Relaxed structures: Cmcm Sr2Ta2O7(010) on P63/mmc CuAlO2(10-10)

3 cells of Sr2Ta2O7(010) on 2 of CuAlO2(10-10), with [001] along [1-210]; the film is strained by −0.4% and −4.8% in the plane and +2.3% along its normal. The learned potential PET-MAD placed the film on the substrate, for up to three pairs of terminations. DFT then relaxed up to 6 Å on each side of the interface, with the rest of the substrate held and the rest of the film rigid, and the same atoms of each slab alone.

The interface (32 Al, 32 Cu, 148 O, 24 Sr and 24 Ta atoms), relaxed in r2SCAN+rVV10:
260
Lattice="5.667 0 0 0 11.297 0 0 0 60.48" pbc="T T F"
O 0 0.961 7.632
O 2.833 0.961 7.632
Cu 0 2.819 7.603
Cu 2.834 2.819 7.603
O 2.831 4.678 7.633
O 5.665 4.678 7.633
Al 1.415 5.437 8.449
Al 4.249 5.437 8.449
Al 1.416 0.203 8.45
Al 4.25 0.203 8.45
O 2.831 6.596 9.159
O 5.665 6.596 9.159
O 2.833 10.343 9.162
O 5.666 10.343 9.162
Cu 2.831 8.469 9.26
Cu 5.665 8.469 9.26
O 1.417 0.965 10.138
O 4.251 0.965 10.138
Cu 1.416 2.822 10.135
Cu 4.249 2.822 10.135
O 1.416 4.679 10.138
O 4.249 4.679 10.138
Al 2.833 5.67 10.896
Al 5.666 5.67 10.896
Al 0 11.273 10.897
Al 2.833 11.273 10.897
O 1.416 6.624 11.709
O 4.25 6.624 11.709
Cu 1.418 8.472 11.701
Cu 4.251 8.472 11.701
O 1.417 10.319 11.71
O 4.251 10.319 11.71
O 0 0.956 12.542
O 2.834 0.956 12.542
Cu 0.001 2.824 12.538
Cu 2.834 2.824 12.538
O 2.833 4.691 12.541
O 5.666 4.691 12.541
Al 1.417 0 13.359
Al 4.25 0 13.359
Al 1.417 5.649 13.359
Al 4.25 5.649 13.359
O 0 6.611 14.176
O 2.834 6.611 14.176
Cu 0 8.473 14.176
Cu 2.834 8.473 14.176
O 0 10.334 14.176
O 2.834 10.334 14.176
O 1.417 0.963 14.994
O 4.25 0.963 14.994
Cu 1.417 2.824 14.994
Cu 4.25 2.824 14.994
O 1.417 4.686 14.994
O 4.25 4.686 14.994
Al 0 0 15.812
Al 2.834 0 15.812
Al 0 5.649 15.812
Al 2.834 5.649 15.812
O 1.417 6.611 16.63
O 4.25 6.611 16.63
Cu 1.417 8.473 16.63
Cu 4.25 8.473 16.63
O 1.417 10.334 16.63
O 4.25 10.334 16.63
O 0 0.963 17.448
O 2.834 0.963 17.448
Cu 0 2.824 17.448
Cu 2.834 2.824 17.448
O 0 4.686 17.448
O 2.834 4.686 17.448
Al 1.417 0 18.266
Al 4.25 0 18.266
Al 1.417 5.649 18.266
Al 4.25 5.649 18.266
O 0 6.611 19.084
O 2.834 6.611 19.084
Cu 0 8.473 19.084
Cu 2.834 8.473 19.084
O 0 10.334 19.084
O 2.834 10.334 19.084
O 1.417 0.963 19.902
O 4.25 0.963 19.902
Cu 1.417 2.824 19.902
Cu 4.25 2.824 19.902
O 1.417 4.686 19.902
O 4.25 4.686 19.902
Al 0 0 20.72
Al 2.834 0 20.72
Al 0 5.649 20.72
Al 2.834 5.649 20.72
O 1.417 6.609 21.535
O 4.251 6.609 21.535
Cu 1.417 8.473 21.545
Cu 4.251 8.473 21.544
O 1.417 10.337 21.535
O 4.251 10.337 21.535
Cu 2.837 2.825 22.343
Cu 5.665 2.825 22.343
O 0.001 0.978 22.358
O 2.833 0.978 22.358
O 0.001 4.671 22.358
O 2.833 4.671 22.358
Al 1.417 0.015 23.184
Al 4.251 0.015 23.181
Al 1.417 5.634 23.184
Al 4.251 5.634 23.181
Cu 0 8.474 23.932
Cu 2.835 8.473 23.93
O 0.001 6.591 23.956
O 2.835 6.591 23.954
O 0 10.356 23.957
O 2.835 10.355 23.954
Cu 1.419 2.825 24.752
Cu 4.25 2.825 24.759
O 1.418 0.993 24.879
O 4.25 0.989 24.872
O 1.418 4.657 24.88
O 4.251 4.661 24.872
Al 2.847 5.715 25.651
Al 5.656 5.713 25.658
Al 2.846 11.23 25.651
Al 5.655 11.236 25.658
Cu 1.42 8.474 26.086
Cu 4.249 8.474 26.098
O 1.42 6.62 26.326
O 1.419 10.327 26.326
O 4.249 6.625 26.366
O 4.25 10.323 26.366
O 0.003 0.969 27.553
O 2.831 0.969 27.579
O 0.006 4.687 27.559
O 2.834 4.678 27.572
O 0.1 8.469 28.003
O 2.742 8.479 28.023
Sr 1.411 2.826 28.236
Ta 4.26 0.931 28.735
Ta 4.257 4.721 28.735
Sr 1.423 6.568 28.684
Sr 1.416 10.381 28.684
Ta 4.261 8.475 29.009
O 4.28 2.826 29.174
O 4.254 6.535 29.397
O 4.284 10.414 29.397
O 0.058 1.016 30.499
O 2.848 1.011 30.519
O 0.048 4.647 30.505
O 2.838 4.631 30.513
O 2.906 8.485 30.689
O 5.66 8.464 30.668
Ta 1.442 0.97 31.812
Ta 1.44 4.682 31.812
Sr 4.277 2.826 31.859
Sr 4.273 6.561 31.937
Ta 1.441 8.475 31.897
Sr 4.276 10.389 31.937
O 1.448 6.569 32.067
O 1.431 10.38 32.066
O 1.435 2.826 32.195
O 0.024 0.941 33.352
O 2.855 0.946 33.355
O 0.024 4.707 33.352
O 2.855 4.711 33.355
O 0.024 8.473 33.352
O 2.855 8.477 33.355
O 4.271 2.826 34.584
O 4.271 6.592 34.584
O 4.271 10.357 34.584
Sr 1.441 2.826 34.772
Sr 1.441 6.591 34.772
Sr 1.441 10.357 34.772
Ta 4.274 0.943 34.898
Ta 4.274 4.708 34.898
Ta 4.274 8.474 34.898
O 2.822 0.927 36.113
O 0.061 0.957 36.112
O 0.061 4.722 36.112
O 2.822 4.693 36.113
O 0.061 8.488 36.112
O 2.822 8.459 36.113
O 1.442 2.825 37.395
O 1.442 6.591 37.395
O 1.442 10.357 37.395
Ta 1.439 0.943 37.764
Ta 1.439 4.708 37.764
Ta 1.439 8.474 37.764
O 0.109 0.93 39.076
O 2.771 0.953 39.075
O 0.109 4.695 39.076
O 2.771 4.719 39.075
O 0.109 8.461 39.076
O 2.771 8.485 39.075
Sr 4.274 2.825 39.349
Sr 4.274 6.59 39.349
Sr 4.274 10.356 39.349
Sr 1.441 0.941 41.252
Sr 1.441 4.707 41.252
Sr 1.441 8.472 41.252
O 2.945 2.811 41.529
O 5.605 2.836 41.532
O 2.945 6.576 41.529
O 5.605 6.602 41.532
O 2.945 10.342 41.529
O 5.605 10.367 41.532
Ta 4.274 2.823 42.842
Ta 4.274 6.589 42.842
Ta 4.274 10.354 42.842
O 4.273 0.941 43.212
O 4.273 4.706 43.212
O 4.273 8.472 43.212
O 2.896 2.838 44.498
O 5.655 2.811 44.496
O 2.896 6.604 44.498
O 5.655 6.576 44.496
O 5.655 10.342 44.496
O 2.896 10.37 44.498
Ta 1.441 2.826 45.711
Ta 1.441 6.591 45.711
Ta 1.441 10.357 45.711
Sr 4.274 0.942 45.834
Sr 4.274 4.708 45.834
Sr 4.274 8.473 45.834
O 1.44 0.943 46.024
O 1.44 4.708 46.024
O 1.44 8.474 46.024
O 0.024 2.824 47.255
O 2.855 2.828 47.257
O 0.024 6.59 47.255
O 2.855 6.594 47.257
O 0.024 10.355 47.255
O 2.855 10.36 47.257
O 4.271 0.943 48.487
O 4.271 4.709 48.487
O 4.271 8.475 48.487
Sr 1.445 0.944 48.702
Sr 1.445 4.709 48.702
Sr 1.445 8.475 48.702
Ta 4.276 2.826 48.788
Ta 4.276 6.592 48.788
Ta 4.276 10.357 48.788
O 0.027 2.826 50.038
O 2.846 2.825 50.027
O 0.027 6.592 50.038
O 2.846 6.591 50.027
O 0.027 10.357 50.038
O 2.846 10.356 50.027
O 1.442 0.942 51.312
O 1.442 4.707 51.312
O 1.442 8.473 51.312
Ta 1.452 2.823 51.782
Ta 1.452 6.589 51.782
Ta 1.452 10.354 51.782
Sr 4.293 0.941 52.284
Sr 4.293 4.707 52.284
Sr 4.293 8.473 52.284
O 0.024 2.822 52.909
O 2.889 2.822 52.897
O 0.024 6.588 52.909
O 2.889 6.587 52.897
O 0.024 10.353 52.909
O 2.889 10.353 52.897

The strained slab of Cmcm Sr2Ta2O7(010) alone (84 O, 24 Sr and 24 Ta atoms), relaxed in r2SCAN+rVV10:
132
Lattice="5.667 0 0 0 11.297 0 0 0 40.32" pbc="T T F"
Sr 1.045 2.827 7.386
O 5.449 0.788 7.548
O 5.454 4.87 7.555
O 2.683 8.481 7.723
O 5.575 8.467 7.727
O 2.639 1.103 7.861
O 2.645 4.545 7.854
Sr 1.303 6.574 8.43
Sr 1.291 10.374 8.427
Ta 4.125 8.474 8.827
Ta 4.169 0.974 8.854
Ta 4.169 4.679 8.855
O 4.618 2.826 9.262
O 4.057 6.578 9.286
O 4.086 10.371 9.283
O 0.099 0.752 10.489
O 0.097 4.908 10.49
O 0.019 8.468 10.545
O 2.867 8.483 10.612
O 2.974 1.035 10.674
O 2.972 4.609 10.674
Ta 1.445 0.943 11.798
Ta 1.444 4.709 11.798
Ta 1.422 8.475 11.832
Sr 4.308 2.825 11.929
Sr 4.257 6.591 11.898
Sr 4.26 10.358 11.898
O 1.289 2.826 12.076
O 1.491 6.591 12.13
O 1.48 10.358 12.133
O 0.024 0.941 13.343
O 2.855 0.946 13.345
O 0.024 4.707 13.343
O 2.855 4.711 13.345
O 0.024 8.473 13.343
O 2.855 8.477 13.345
O 4.272 2.826 14.574
O 4.272 6.592 14.574
O 4.272 10.357 14.574
Sr 1.441 2.826 14.762
Sr 1.441 6.591 14.762
Sr 1.441 10.357 14.762
Ta 4.275 0.943 14.888
Ta 4.275 4.708 14.888
Ta 4.275 8.474 14.888
O 2.823 0.928 16.104
O 0.062 0.957 16.103
O 0.062 4.722 16.103
O 2.823 4.693 16.104
O 0.062 8.488 16.103
O 2.823 8.459 16.104
O 1.442 2.825 17.385
O 1.442 6.591 17.385
O 1.442 10.357 17.385
Ta 1.44 0.943 17.755
Ta 1.44 4.708 17.755
Ta 1.44 8.474 17.755
O 0.109 0.93 19.067
O 2.771 0.954 19.066
O 0.109 4.696 19.067
O 2.771 4.719 19.066
O 0.109 8.461 19.067
O 2.771 8.485 19.066
Sr 4.274 2.825 19.34
Sr 4.274 6.59 19.34
Sr 4.274 10.356 19.34
Sr 1.441 0.941 21.243
Sr 1.441 4.707 21.243
Sr 1.441 8.473 21.243
O 2.945 2.811 21.52
O 5.606 2.836 21.523
O 2.945 6.576 21.52
O 5.606 6.602 21.523
O 2.945 10.342 21.52
O 5.606 10.368 21.523
Ta 4.274 2.823 22.833
Ta 4.274 6.589 22.833
Ta 4.274 10.354 22.833
O 4.274 0.941 23.202
O 4.274 4.707 23.202
O 4.274 8.472 23.202
O 2.897 2.838 24.488
O 5.655 2.811 24.487
O 2.897 6.604 24.488
O 5.655 6.577 24.487
O 5.655 10.342 24.487
O 2.897 10.37 24.488
Ta 1.442 2.826 25.701
Ta 1.442 6.591 25.701
Ta 1.442 10.357 25.701
Sr 4.275 0.942 25.825
Sr 4.275 4.708 25.825
Sr 4.275 8.473 25.825
O 1.44 0.943 26.014
O 1.44 4.708 26.014
O 1.44 8.474 26.014
O 0.024 2.824 27.246
O 2.855 2.829 27.248
O 0.024 6.59 27.246
O 2.855 6.594 27.248
O 0.024 10.356 27.246
O 2.855 10.36 27.248
O 4.272 0.943 28.477
O 4.272 4.709 28.477
O 4.272 8.475 28.477
Sr 1.445 0.944 28.693
Sr 1.445 4.709 28.693
Sr 1.445 8.475 28.693
Ta 4.277 2.826 28.779
Ta 4.277 6.592 28.779
Ta 4.277 10.357 28.779
O 0.027 2.826 30.029
O 2.846 2.825 30.018
O 0.027 6.592 30.029
O 2.846 6.591 30.018
O 0.027 10.357 30.029
O 2.846 10.357 30.018
O 1.442 0.942 31.302
O 1.442 4.707 31.302
O 1.442 8.473 31.302
Ta 1.453 2.823 31.772
Ta 1.453 6.589 31.772
Ta 1.453 10.355 31.772
Sr 4.294 0.941 32.275
Sr 4.294 4.707 32.275
Sr 4.294 8.473 32.275
O 0.025 2.822 32.9
O 2.89 2.822 32.888
O 0.025 6.588 32.9
O 2.89 6.587 32.888
O 0.025 10.354 32.9
O 2.89 10.353 32.888
